Relaxed structures from a DFT study of 4H-SiC (P63mc) with B on 1.56% of the C sites (7.6×10²⁰ cm⁻³); periodic array of neutral dopants, site beside 4 Si (quasi-cubic), at the undoped r2SCAN lattice

They can include metastable forms, forms that only their symmetry keeps from distorting, and reference structures, such as a clean host or a free molecule. Many lattices were held, and may come from another functional.

A doped cell (1 B, 63 C and 64 Si atoms, net moment 0.4 μB), relaxed in r2SCAN on the undoped crystal's lattice:
128
Lattice="0 0 10.0772 12.3113 0 0 -6.1556 10.6619 0" pbc="T T T"
Si 6.156 0 0
Si 4.616 2.665 0.002
Si 7.695 2.665 0.002
Si -3.078 5.331 0
Si 0 5.33 0
Si 3.078 5.331 0
Si 6.156 5.332 0.002
Si -1.54 7.997 0
Si 1.54 7.997 0
B 0 0 1.877
C 3.101 0.001 1.888
C 6.156 0.001 1.887
C 9.21 0.001 1.888
C 1.552 2.685 1.888
C 4.618 2.666 1.89
C 7.693 2.666 1.89
C 10.759 2.685 1.888
C 0 5.333 1.889
C 3.079 5.33 1.887
C 6.156 5.329 1.89
C 9.232 5.33 1.887
C -1.537 7.996 1.889
C 1.537 7.996 1.889
C 4.606 7.975 1.888
C 7.705 7.975 1.888
Si 0 1.816 2.542
Si 3.078 1.777 2.522
Si 6.156 1.777 2.521
Si 9.234 1.777 2.522
Si 4.617 4.442 2.521
Si 7.694 4.442 2.521
Si -1.542 4.451 2.522
Si 1.542 4.451 2.522
Si -3.072 7.101 2.522
Si 0 7.108 2.521
Si 3.072 7.101 2.522
Si 6.156 7.108 2.522
Si -4.583 9.754 2.542
Si -1.53 9.772 2.522
Si 1.53 9.772 2.522
Si 4.583 9.754 2.542
C 0 1.798 4.435
C 3.077 1.777 4.417
C 6.156 1.777 4.415
C 9.234 1.777 4.417
C -1.54 4.447 4.414
C 1.54 4.447 4.414
C 4.617 4.442 4.415
C 7.695 4.442 4.415
C -3.075 7.105 4.414
C 0 7.108 4.414
C 3.075 7.105 4.414
C 6.156 7.109 4.417
C -4.599 9.763 4.435
C -1.535 9.772 4.414
C 1.535 9.772 4.414
C 4.599 9.763 4.435
Si 0 0 5.025
Si 6.156 0.001 5.041
Si -1.541 2.671 5.044
Si 1.541 2.671 5.044
Si 4.616 2.665 5.039
Si 7.695 2.665 5.039
Si -3.079 5.33 5.041
Si 0 5.331 5.04
Si 3.079 5.33 5.041
Si 6.156 5.331 5.039
Si -4.613 7.992 5.044
Si -1.539 7.996 5.04
Si 1.539 7.996 5.04
Si 4.613 7.992 5.044
Si -3.072 10.661 5.044
Si 3.072 10.661 5.044
C 0 0 6.917
C 3.085 0 6.926
C 6.156 0 6.928
C 9.227 0 6.926
C -1.542 2.672 6.926
C 1.542 2.672 6.926
C 4.617 2.666 6.928
C 7.694 2.666 6.928
C -3.078 5.331 6.928
C 0 5.332 6.928
C 3.078 5.331 6.928
C 6.156 5.33 6.928
C -4.613 7.991 6.926
C -1.538 7.996 6.928
C 1.538 7.996 6.928
C 4.613 7.991 6.926
Si 1.545 0.892 7.546
Si 10.767 0.892 7.546
Si 6.156 8.878 7.546
Si 4.618 0.89 7.561
Si 7.693 0.89 7.561
Si 0 3.554 7.558
Si 3.079 3.554 7.561
Si 6.156 3.554 7.56
Si 9.232 3.554 7.561
Si -1.539 6.219 7.559
Si 1.539 6.219 7.559
Si 4.617 6.218 7.561
Si 7.694 6.218 7.561
Si -3.078 8.885 7.558
Si 0 8.885 7.559
Si 3.078 8.885 7.558
C 1.553 0.897 9.425
C 10.758 0.897 9.425
C 6.156 8.869 9.425
C 4.619 0.889 9.454
C 7.693 0.889 9.454
C 0 3.554 9.453
C 3.079 3.555 9.454
C 6.156 3.554 9.454
C 9.232 3.555 9.454
C -1.539 6.219 9.454
C 1.539 6.219 9.454
C 4.616 6.217 9.454
C 7.695 6.217 9.454
C -3.078 8.885 9.453
C 0 8.885 9.454
C 3.078 8.885 9.453
Si 0 0 10.037
Si 3.074 0.001 10.076
Si 9.237 0.001 10.076
Si 1.538 2.662 10.076
Si 10.773 2.662 10.076
Si 4.62 7.999 10.076
Si 7.692 7.999 10.076

A doped cell (1 B, 63 C and 64 Si atoms, net moment 0.5 μB), relaxed in r2SCAN on the undoped crystal's lattice:
128
Lattice="0 0 10.0772 12.3113 0 0 -6.1556 10.6619 0" pbc="T T T"
Si 3.079 0.001 0.002
Si 6.154 0.001 0.002
Si 1.541 2.666 0.002
Si 4.617 2.665 0.001
Si 7.693 2.666 0.002
Si 10.772 2.663 0.001
Si -3.078 5.331 0.001
Si 0 5.331 0.001
Si 3.078 5.329 0.002
Si 6.155 5.329 0.002
Si -1.539 7.997 0.001
Si 1.541 7.998 0.001
Si 7.693 7.998 0.001
C 0.015 0.009 1.856
C 3.08 0 1.889
C 6.153 0 1.889
C 9.218 0.009 1.856
C -1.539 2.665 1.89
C 1.54 2.667 1.889
C 4.617 2.665 1.889
C 7.693 2.667 1.889
C -3.077 5.331 1.889
C 0 5.331 1.889
C 3.077 5.329 1.889
C 6.156 5.329 1.889
C -4.617 7.997 1.89
C -1.539 7.996 1.889
C 1.54 7.997 1.89
C 4.617 7.979 1.856
Si 0.001 1.772 2.518
Si 3.077 1.777 2.52
Si 6.156 1.777 2.52
Si 9.233 1.772 2.518
Si -1.539 4.441 2.52
Si 1.538 4.443 2.52
Si 4.617 4.443 2.52
Si 7.695 4.443 2.52
Si -3.079 7.109 2.52
Si 0.001 7.109 2.52
Si 3.083 7.11 2.518
Si 6.151 7.11 2.518
Si -4.621 9.777 2.518
Si -1.539 9.772 2.52
Si 1.543 9.777 2.518
Si 4.617 9.773 2.475
C 0.012 1.795 4.413
C 3.08 1.778 4.415
C 6.154 1.778 4.415
C 9.222 1.795 4.413
C -1.539 4.444 4.415
C 1.537 4.443 4.414
C 4.617 4.44 4.415
C 7.696 4.443 4.414
C -3.077 7.107 4.415
C -0.001 7.107 4.415
C 3.068 7.089 4.413
C 6.165 7.089 4.413
C -4.595 9.775 4.413
C -1.539 9.772 4.414
C 1.517 9.775 4.413
B 4.617 9.773 4.399
Si 3.086 0.003 5.041
Si 6.148 0.003 5.041
Si -1.539 2.665 5.037
Si 1.545 2.671 5.041
Si 4.617 2.665 5.04
Si 7.688 2.671 5.041
Si -3.077 5.331 5.04
Si -0.001 5.331 5.04
Si 3.076 5.323 5.041
Si 6.157 5.323 5.041
Si -4.618 7.997 5.037
Si -1.539 7.996 5.04
Si 1.54 7.997 5.037
Si 0.032 0.019 5.068
Si 9.201 0.019 5.068
Si 4.617 7.959 5.068
C 3.081 0.001 6.928
C 6.153 0.001 6.928
C -1.539 2.666 6.925
C 1.541 2.668 6.928
C 4.617 2.665 6.928
C 7.693 2.668 6.928
C -3.078 5.331 6.928
C 0 5.331 6.928
C 3.077 5.328 6.928
C 6.157 5.328 6.928
C -4.617 7.996 6.925
C -1.539 7.996 6.928
C 1.539 7.996 6.925
C 0.016 0.009 6.952
C 9.218 0.009 6.952
C 4.617 7.978 6.952
Si 1.549 0.894 7.569
Si 4.617 0.888 7.562
Si 7.685 0.894 7.569
Si 10.772 0.89 7.56
Si -0.001 3.554 7.559
Si 3.078 3.554 7.562
Si 6.156 3.554 7.562
Si 9.234 3.554 7.559
Si -1.539 6.219 7.559
Si 1.539 6.22 7.559
Si 4.617 6.208 7.569
Si 7.695 6.22 7.559
Si -3.078 8.884 7.559
Si 0 8.884 7.559
Si 3.077 8.884 7.56
Si 6.157 8.884 7.56
C 1.55 0.895 9.452
C 4.617 0.889 9.454
C 7.683 0.895 9.452
C 10.772 0.891 9.45
C 0 3.554 9.454
C 3.078 3.554 9.454
C 6.155 3.554 9.454
C 9.233 3.554 9.454
C -1.539 6.219 9.454
C 1.539 6.219 9.454
C 4.617 6.207 9.452
C 7.694 6.219 9.454
C -3.078 8.885 9.454
C 0 8.885 9.454
C 3.076 8.884 9.45
C 6.158 8.884 9.45
Si 0.007 0.004 10.064
Si 9.226 0.004 10.064
Si 4.617 7.988 10.064
